Relaxed structures from a DFT study of SiH3N(C(CH3)(NCH3))(CH3) adsorbed on Si-terminated CoSi2(111)

They can include metastable forms and reference structures, such as a clean host or a free molecule. Learned potentials proposed many of the starting structures, and made any amorphous part.

A slab (C4Co36H12N2Si73), relaxed in rev-vdW-DF2 with the first 54 atoms held:
127
Lattice="11.3475 0 0 -5.6737 9.8272 0 0 0 27.5" pbc="T T F"
Si 0 2.184 6
Si 3.783 2.184 6
Si 7.565 2.184 6
Si -1.891 5.46 6
Si 1.891 5.46 6
Si 5.674 5.46 6
Si -3.782 8.735 6
Si 0 8.735 6
Si 3.783 8.735 6
Co 1.891 1.092 6.772
Co 5.674 1.092 6.772
Co 9.456 1.092 6.772
Co 0 4.368 6.772
Co 3.783 4.368 6.772
Co 7.565 4.368 6.772
Co -1.891 7.643 6.772
Co 1.891 7.643 6.772
Co 5.674 7.643 6.772
Si 0 0 7.544
Si 3.783 0 7.544
Si 7.565 0 7.544
Si -1.891 3.276 7.544
Si 1.891 3.276 7.544
Si 5.674 3.276 7.544
Si -3.783 6.552 7.544
Si 0 6.552 7.544
Si 3.783 6.552 7.544
Si 1.891 1.092 9.088
Si 5.674 1.092 9.088
Si 9.456 1.092 9.088
Si 0 4.368 9.088
Si 3.783 4.368 9.088
Si 7.565 4.368 9.088
Si -1.891 7.643 9.088
Si 1.891 7.643 9.088
Si 5.674 7.643 9.088
Co 0 0 9.861
Co 3.783 0 9.861
Co 7.565 0 9.861
Co -1.891 3.276 9.861
Co 1.891 3.276 9.861
Co 5.674 3.276 9.861
Co -3.783 6.552 9.861
Co 0 6.552 9.861
Co 3.783 6.552 9.861
Si 0 2.184 10.633
Si 3.783 2.184 10.633
Si 7.565 2.184 10.633
Si -1.891 5.46 10.633
Si 1.891 5.46 10.633
Si 5.674 5.46 10.633
Si -3.782 8.735 10.633
Si 0 8.735 10.633
Si 3.783 8.735 10.633
Si -1.855 3.254 12.194
Si 1.926 3.258 12.191
Si 5.71 3.254 12.193
Si -3.747 6.532 12.194
Si 0.036 6.532 12.193
Si 3.814 6.534 12.193
Si -5.643 9.81 12.193
Si -1.857 9.806 12.192
Si 1.922 9.806 12.186
Co 0.034 2.168 12.941
Co 3.814 2.165 12.932
Co 7.598 2.164 12.94
Co -1.857 5.441 12.94
Co 1.922 5.443 12.938
Co 5.704 5.442 12.934
Co -3.754 8.719 12.94
Co 0.029 8.714 12.938
Co 3.809 8.718 12.944
Si 1.919 1.079 13.712
Si 5.704 1.073 13.706
Si 9.48 1.075 13.704
Si 0.029 4.355 13.717
Si 3.807 4.351 13.707
Si 7.592 4.351 13.704
Si -1.865 7.629 13.71
Si 1.916 7.633 13.717
Si 5.696 7.629 13.707
Si 3.815 2.161 15.244
Si 5.703 5.448 15.244
Si 0.034 2.172 15.255
Si 7.6 2.156 15.268
Si -1.858 5.445 15.258
Si 1.915 5.454 15.253
Si -3.759 8.718 15.255
Si 0.029 8.717 15.262
Si 3.801 8.729 15.275
Co 1.924 1.083 16.018
Co 5.718 1.069 16.008
Co 9.479 1.075 15.996
Co 3.805 4.346 16.009
Co 0.034 4.356 16.026
Co 7.59 4.358 16.003
Co -1.87 7.624 16.012
Co 5.699 7.626 16.008
Co 1.917 7.65 16.022
Si 5.693 3.263 16.628
Si -1.868 3.268 16.662
Si 1.916 3.265 16.701
Si -3.763 6.538 16.695
Si 3.802 6.526 16.655
Si 0.027 6.551 16.695
Si -5.646 9.823 16.672
Si -1.864 9.812 16.653
Si 1.875 9.815 16.872
N 7.891 0.055 18.785
H 4.144 8.916 18.759
H 4.175 2.058 18.995
H 2.723 7.876 19.019
H 7.535 3.952 19.321
C 3.158 8.857 19.255
H -0.47 9.61 19.326
C 7.929 1.235 19.421
N 6.802 1.967 19.508
Si 5.175 1.215 19.693
H 10.059 1.17 19.732
H 9.356 2.797 19.735
H 5.86 3.808 19.864
C 9.19 1.755 20.047
C 6.861 3.366 19.963
H 3.294 8.932 20.343
H 7.177 3.435 21.016
H 9.118 1.75 21.148
H 4.947 1.352 21.173

A slab (C4Co36H12N2Si73), relaxed in rev-vdW-DF2 with the first 54 atoms held:
127
Lattice="11.3475 0 0 -5.6737 9.8272 0 0 0 27.5" pbc="T T F"
Si 0 2.184 6
Si 3.783 2.184 6
Si 7.565 2.184 6
Si -1.891 5.46 6
Si 1.891 5.46 6
Si 5.674 5.46 6
Si -3.782 8.735 6
Si 0 8.735 6
Si 3.783 8.735 6
Co 1.891 1.092 6.772
Co 5.674 1.092 6.772
Co 9.456 1.092 6.772
Co 0 4.368 6.772
Co 3.783 4.368 6.772
Co 7.565 4.368 6.772
Co -1.891 7.643 6.772
Co 1.891 7.643 6.772
Co 5.674 7.643 6.772
Si 0 0 7.544
Si 3.783 0 7.544
Si 7.565 0 7.544
Si -1.891 3.276 7.544
Si 1.891 3.276 7.544
Si 5.674 3.276 7.544
Si -3.783 6.552 7.544
Si 0 6.552 7.544
Si 3.783 6.552 7.544
Si 1.891 1.092 9.088
Si 5.674 1.092 9.088
Si 9.456 1.092 9.088
Si 0 4.368 9.088
Si 3.783 4.368 9.088
Si 7.565 4.368 9.088
Si -1.891 7.643 9.088
Si 1.891 7.643 9.088
Si 5.674 7.643 9.088
Co 0 0 9.861
Co 3.783 0 9.861
Co 7.565 0 9.861
Co -1.891 3.276 9.861
Co 1.891 3.276 9.861
Co 5.674 3.276 9.861
Co -3.783 6.552 9.861
Co 0 6.552 9.861
Co 3.783 6.552 9.861
Si 0 2.184 10.633
Si 3.783 2.184 10.633
Si 7.565 2.184 10.633
Si -1.891 5.46 10.633
Si 1.891 5.46 10.633
Si 5.674 5.46 10.633
Si -3.782 8.735 10.633
Si 0 8.735 10.633
Si 3.783 8.735 10.633
Si -1.858 3.26 12.188
Si 1.925 3.257 12.188
Si 5.699 3.263 12.197
Si -3.759 6.541 12.197
Si 0.044 6.527 12.192
Si 3.817 6.529 12.184
Si -5.64 9.81 12.19
Si -1.875 9.813 12.192
Si 1.924 9.808 12.186
Co 0.03 2.168 12.934
Co 3.804 2.169 12.943
Co 7.596 2.168 12.928
Co -1.861 5.45 12.93
Co 0.018 8.72 12.921
Co 3.818 8.718 12.937
Co 1.935 5.43 12.963
Co 5.699 5.448 12.956
Co -3.765 8.724 12.955
Si 1.908 1.086 13.735
Si 5.694 1.078 13.696
Si 9.483 1.077 13.701
Si 0.025 4.355 13.692
Si 7.59 4.36 13.705
Si -1.877 7.633 13.712
Si 1.913 7.631 13.661
Si 5.687 7.625 13.74
Si 3.821 4.345 13.757
Si 3.788 2.149 15.246
Si -0.006 2.162 15.238
Si 7.607 2.165 15.227
Si -1.856 5.453 15.244
Si 0.003 8.725 15.231
Si 1.957 5.428 15.273
Si 5.674 5.439 15.286
Si -3.8 8.737 15.277
Si 3.805 8.736 15.255
Co 1.898 7.651 15.925
Co 5.68 1.069 15.997
Co 9.473 1.081 16.014
Co 0.036 4.361 15.983
Co 7.613 4.375 16.006
Co -1.891 7.636 16.019
Co 1.896 1.131 16.059
Co 3.882 4.266 16.11
Co 5.643 7.607 16.061
Si 5.821 3.211 16.629
Si 0.025 6.554 16.645
Si -1.861 3.277 16.675
Si -3.773 6.553 16.693
Si -5.662 9.813 16.719
Si -1.89 9.804 16.675
Si 1.894 9.819 16.655
Si 1.854 3.321 16.795
Si 3.695 6.539 16.785
N 3.108 4.031 18
C 3.198 5.442 18.491
H 3.426 2.022 18.557
H 5.332 5.285 18.916
H 2.437 7.908 18.896
C 3.596 3.026 18.969
N 1.954 5.864 19.098
H 4.672 3.137 19.169
H 0.696 3.481 19.297
C 4.415 5.649 19.403
H 4.56 6.721 19.592
C 1.968 7.229 19.63
H -0.551 5.54 19.767
H 0.936 7.58 19.78
H 3.043 3.102 19.92
Si 0.76 4.842 19.889
H 4.292 5.143 20.375
H 2.513 7.315 20.588
H 1.092 4.706 21.349

A slab (C4Co36H12N2Si73), relaxed in rev-vdW-DF2 with the first 54 atoms held:
127
Lattice="11.3475 0 0 -5.6737 9.8272 0 0 0 27.5" pbc="T T F"
Si 0 2.184 6
Si 3.783 2.184 6
Si 7.565 2.184 6
Si -1.891 5.46 6
Si 1.891 5.46 6
Si 5.674 5.46 6
Si -3.782 8.735 6
Si 0 8.735 6
Si 3.783 8.735 6
Co 1.891 1.092 6.772
Co 5.674 1.092 6.772
Co 9.456 1.092 6.772
Co 0 4.368 6.772
Co 3.783 4.368 6.772
Co 7.565 4.368 6.772
Co -1.891 7.643 6.772
Co 1.891 7.643 6.772
Co 5.674 7.643 6.772
Si 0 0 7.544
Si 3.783 0 7.544
Si 7.565 0 7.544
Si -1.891 3.276 7.544
Si 1.891 3.276 7.544
Si 5.674 3.276 7.544
Si -3.783 6.552 7.544
Si 0 6.552 7.544
Si 3.783 6.552 7.544
Si 1.891 1.092 9.088
Si 5.674 1.092 9.088
Si 9.456 1.092 9.088
Si 0 4.368 9.088
Si 3.783 4.368 9.088
Si 7.565 4.368 9.088
Si -1.891 7.643 9.088
Si 1.891 7.643 9.088
Si 5.674 7.643 9.088
Co 0 0 9.861
Co 3.783 0 9.861
Co 7.565 0 9.861
Co -1.891 3.276 9.861
Co 1.891 3.276 9.861
Co 5.674 3.276 9.861
Co -3.783 6.552 9.861
Co 0 6.552 9.861
Co 3.783 6.552 9.861
Si 0 2.184 10.633
Si 3.783 2.184 10.633
Si 7.565 2.184 10.633
Si -1.891 5.46 10.633
Si 1.891 5.46 10.633
Si 5.674 5.46 10.633
Si -3.782 8.735 10.633
Si 0 8.735 10.633
Si 3.783 8.735 10.633
Si -1.858 3.25 12.193
Si 1.931 3.257 12.192
Si 5.709 3.254 12.193
Si -3.75 6.531 12.193
Si 0.038 6.534 12.194
Si 3.816 6.533 12.193
Si -5.647 9.808 12.192
Si -1.856 9.809 12.193
Si 1.922 9.808 12.186
Co 0.036 2.167 12.933
Co 3.819 2.166 12.94
Co 7.592 2.164 12.944
Co -1.86 5.437 12.934
Co 1.926 5.443 12.937
Co 5.704 5.441 12.939
Co -3.758 8.721 12.934
Co 0.031 8.72 12.943
Co 3.807 8.716 12.942
Si 1.921 1.08 13.71
Si 5.705 1.073 13.729
Si 9.479 1.076 13.699
Si 7.589 4.349 13.709
Si 0.03 4.353 13.705
Si 3.808 4.351 13.715
Si -1.868 7.629 13.69
Si 1.915 7.634 13.72
Si 5.694 7.63 13.708
Si 0.033 2.166 15.244
Si -1.867 5.441 15.248
Si -3.764 8.722 15.248
Si 3.826 2.162 15.257
Si 7.589 2.159 15.273
Si 5.702 5.443 15.254
Si 1.921 5.45 15.25
Si 0.022 8.724 15.269
Si 3.791 8.729 15.27
Co 1.923 1.084 16.014
Co 5.725 1.063 16.045
Co 9.474 1.078 15.989
Co 0.035 4.349 16.009
Co 3.807 4.347 16.019
Co 7.586 4.355 16.012
Co -1.883 7.623 15.976
Co 1.905 7.649 16.029
Co 5.694 7.631 16.009
Si -1.862 3.273 16.643
Si 0.012 6.534 16.649
Si 3.801 6.536 16.646
Si 1.914 3.264 16.693
Si 5.691 3.26 16.696
Si -3.765 6.543 16.691
Si -5.651 9.826 16.661
Si -1.873 9.814 16.671
Si 1.918 9.8 16.898
H -0.372 8.768 18.512
N 7.924 0.08 18.817
H 7.587 2.142 18.803
H 9.29 1.728 19.104
C 8.252 1.428 19.311
H 4.816 8.25 19.371
H 3.547 6.296 19.511
C 2.791 8.857 19.47
H 1.891 5.678 19.646
N 2.022 7.767 19.579
Si 0.25 8.088 19.668
H -0.333 6.742 19.927
H 10.273 0.044 20.049
C 2.57 6.47 19.985
C 4.175 8.863 20.033
H 8.053 1.483 20.392
H 0.115 8.941 20.892
H 4.213 8.425 21.041
H 2.68 6.407 21.081

A slab (C4Co36H12N2Si73), relaxed in rev-vdW-DF2 with the first 54 atoms held:
127
Lattice="11.3475 0 0 -5.6737 9.8272 0 0 0 27.5" pbc="T T F"
Si 0 2.184 6
Si 3.783 2.184 6
Si 7.565 2.184 6
Si -1.891 5.46 6
Si 1.891 5.46 6
Si 5.674 5.46 6
Si -3.782 8.735 6
Si 0 8.735 6
Si 3.783 8.735 6
Co 1.891 1.092 6.772
Co 5.674 1.092 6.772
Co 9.456 1.092 6.772
Co 0 4.368 6.772
Co 3.783 4.368 6.772
Co 7.565 4.368 6.772
Co -1.891 7.643 6.772
Co 1.891 7.643 6.772
Co 5.674 7.643 6.772
Si 0 0 7.544
Si 3.783 0 7.544
Si 7.565 0 7.544
Si -1.891 3.276 7.544
Si 1.891 3.276 7.544
Si 5.674 3.276 7.544
Si -3.783 6.552 7.544
Si 0 6.552 7.544
Si 3.783 6.552 7.544
Si 1.891 1.092 9.088
Si 5.674 1.092 9.088
Si 9.456 1.092 9.088
Si 0 4.368 9.088
Si 3.783 4.368 9.088
Si 7.565 4.368 9.088
Si -1.891 7.643 9.088
Si 1.891 7.643 9.088
Si 5.674 7.643 9.088
Co 0 0 9.861
Co 3.783 0 9.861
Co 7.565 0 9.861
Co -1.891 3.276 9.861
Co 1.891 3.276 9.861
Co 5.674 3.276 9.861
Co -3.783 6.552 9.861
Co 0 6.552 9.861
Co 3.783 6.552 9.861
Si 0 2.184 10.633
Si 3.783 2.184 10.633
Si 7.565 2.184 10.633
Si -1.891 5.46 10.633
Si 1.891 5.46 10.633
Si 5.674 5.46 10.633
Si -3.782 8.735 10.633
Si 0 8.735 10.633
Si 3.783 8.735 10.633
Si -1.869 3.261 12.184
Si 1.918 3.264 12.184
Si 5.706 3.286 12.195
Si -3.758 6.536 12.185
Si 0.025 6.541 12.184
Si 3.811 6.542 12.191
Si -5.651 9.806 12.188
Si -1.886 9.801 12.195
Si 1.936 9.807 12.197
Co 0.02 2.172 12.923
Co 3.813 2.175 12.921
Co 7.59 2.173 12.931
Co -1.868 5.447 12.922
Co 1.914 5.449 12.928
Co 0.023 8.726 12.925
Co 5.698 5.478 12.97
Co -3.787 8.701 12.977
Co 3.828 8.711 12.978
Si 1.909 1.083 13.678
Si 5.696 1.083 13.699
Si 9.478 1.084 13.714
Si 0.019 4.356 13.696
Si 3.802 4.362 13.701
Si 7.587 4.364 13.713
Si -1.874 7.629 13.702
Si 1.908 7.635 13.709
Si 5.687 7.631 13.826
Si 0.01 2.2 15.226
Si 3.8 2.18 15.228
Si 7.596 2.184 15.243
Si -1.842 5.43 15.216
Si 1.889 5.445 15.229
Si 0.001 8.719 15.235
Si 5.704 5.472 15.282
Si -3.791 8.697 15.296
Si 3.824 8.711 15.299
Co 1.904 1.087 15.959
Co 5.695 1.078 16.003
Co 9.477 1.079 16.02
Co 0.02 4.357 16.011
Co 3.808 4.361 16
Co 7.59 4.383 16.016
Co -1.893 7.626 16.003
Co 1.886 7.653 16.012
Co 5.673 7.601 16.307
Si 3.794 0.006 16.622
Si 5.694 3.243 16.635
Si 7.567 0.008 16.693
Si 0.028 0.08 16.666
Si -1.883 3.27 16.701
Si 1.911 3.27 16.679
Si 0.003 6.547 16.68
Si 3.669 6.498 16.663
Si -3.662 6.497 16.79
N 6.455 7.011 18.133
H 6.082 4.979 18.534
C 6.355 8.308 18.688
H 4.202 8.242 18.928
H 1.218 1.055 19.04
C 5.908 5.953 19.006
N -3.819 8.865 19.138
H 4.829 6.073 19.175
H -2.427 6.532 19.315
H -1.161 8.674 19.327
C 5.084 8.658 19.433
H 4.939 9.743 19.501
C 1.808 0.399 19.697
H 2.827 0.81 19.726
Si -2.396 7.955 19.729
H 6.441 5.972 19.973
H 5.141 8.26 20.465
H 1.388 0.406 20.717
H -2.528 8.032 21.224

A slab (C4Co36H12N2Si73), relaxed in rev-vdW-DF2 with the first 54 atoms held:
127
Lattice="11.3475 0 0 -5.6737 9.8272 0 0 0 27.5" pbc="T T F"
Si 0 2.184 6
Si 3.783 2.184 6
Si 7.565 2.184 6
Si -1.891 5.46 6
Si 1.891 5.46 6
Si 5.674 5.46 6
Si -3.782 8.735 6
Si 0 8.735 6
Si 3.783 8.735 6
Co 1.891 1.092 6.772
Co 5.674 1.092 6.772
Co 9.456 1.092 6.772
Co 0 4.368 6.772
Co 3.783 4.368 6.772
Co 7.565 4.368 6.772
Co -1.891 7.643 6.772
Co 1.891 7.643 6.772
Co 5.674 7.643 6.772
Si 0 0 7.544
Si 3.783 0 7.544
Si 7.565 0 7.544
Si -1.891 3.276 7.544
Si 1.891 3.276 7.544
Si 5.674 3.276 7.544
Si -3.783 6.552 7.544
Si 0 6.552 7.544
Si 3.783 6.552 7.544
Si 1.891 1.092 9.088
Si 5.674 1.092 9.088
Si 9.456 1.092 9.088
Si 0 4.368 9.088
Si 3.783 4.368 9.088
Si 7.565 4.368 9.088
Si -1.891 7.643 9.088
Si 1.891 7.643 9.088
Si 5.674 7.643 9.088
Co 0 0 9.861
Co 3.783 0 9.861
Co 7.565 0 9.861
Co -1.891 3.276 9.861
Co 1.891 3.276 9.861
Co 5.674 3.276 9.861
Co -3.783 6.552 9.861
Co 0 6.552 9.861
Co 3.783 6.552 9.861
Si 0 2.184 10.633
Si 3.783 2.184 10.633
Si 7.565 2.184 10.633
Si -1.891 5.46 10.633
Si 1.891 5.46 10.633
Si 5.674 5.46 10.633
Si -3.782 8.735 10.633
Si 0 8.735 10.633
Si 3.783 8.735 10.633
Si -1.858 3.256 12.193
Si 1.929 3.258 12.194
Si 5.708 3.257 12.193
Si -3.755 6.532 12.192
Si 0.035 6.534 12.193
Si 3.813 6.532 12.186
Si -5.641 9.801 12.193
Si -1.851 9.808 12.192
Si 1.927 9.806 12.193
Co 0.032 2.162 12.934
Co 3.818 2.168 12.937
Co 7.596 2.165 12.939
Co -1.867 5.445 12.934
Co 1.922 5.444 12.943
Co 5.699 5.44 12.942
Co -3.746 8.718 12.933
Co 0.036 8.717 12.94
Co 3.81 8.715 12.944
Si 1.921 1.077 13.704
Si 5.7 1.075 13.714
Si 9.481 1.074 13.709
Si 0.024 4.354 13.691
Si 3.806 4.358 13.72
Si 7.586 4.354 13.709
Si -1.861 7.631 13.71
Si 1.922 7.625 13.729
Si 5.696 7.627 13.699
Si 0.024 2.165 15.247
Si 3.813 2.175 15.25
Si -1.872 5.446 15.249
Si -3.749 8.717 15.244
Si 7.594 2.167 15.254
Si 1.914 5.448 15.269
Si 5.683 5.454 15.27
Si 0.044 8.713 15.257
Si 3.807 8.71 15.273
Co 1.927 1.074 16.007
Co 5.699 1.072 16.019
Co 9.477 1.08 16.011
Co 0.009 4.347 15.977
Co 3.797 4.374 16.03
Co 7.586 4.355 16.009
Co -1.859 7.635 16.014
Co 1.942 7.615 16.045
Co 5.693 7.63 15.989
Si 1.904 3.258 16.647
Si 5.692 3.261 16.646
Si -5.644 9.825 16.641
Si -1.874 3.267 16.692
Si 0.019 6.538 16.673
Si -3.759 6.55 16.661
Si -1.868 9.816 16.692
Si 1.909 9.811 16.695
Si 3.809 6.526 16.897
H 1.543 5.484 18.525
N 4.146 6.642 18.815
H 3.787 8.7 18.79
H 5.492 8.306 19.106
C 4.455 7.995 19.306
H 6.731 5.02 19.393
H 5.498 3.055 19.525
C 4.697 5.601 19.472
N 3.946 4.497 19.577
H 3.853 2.406 19.654
Si 2.168 4.787 19.669
H 1.605 3.427 19.901
C 4.516 3.213 19.992
C 6.077 5.63 20.045
H 6.489 6.643 20.056
H 4.247 8.053 20.385
H 2.018 5.614 20.91
H 4.621 3.158 21.089
H 6.114 5.2 21.056
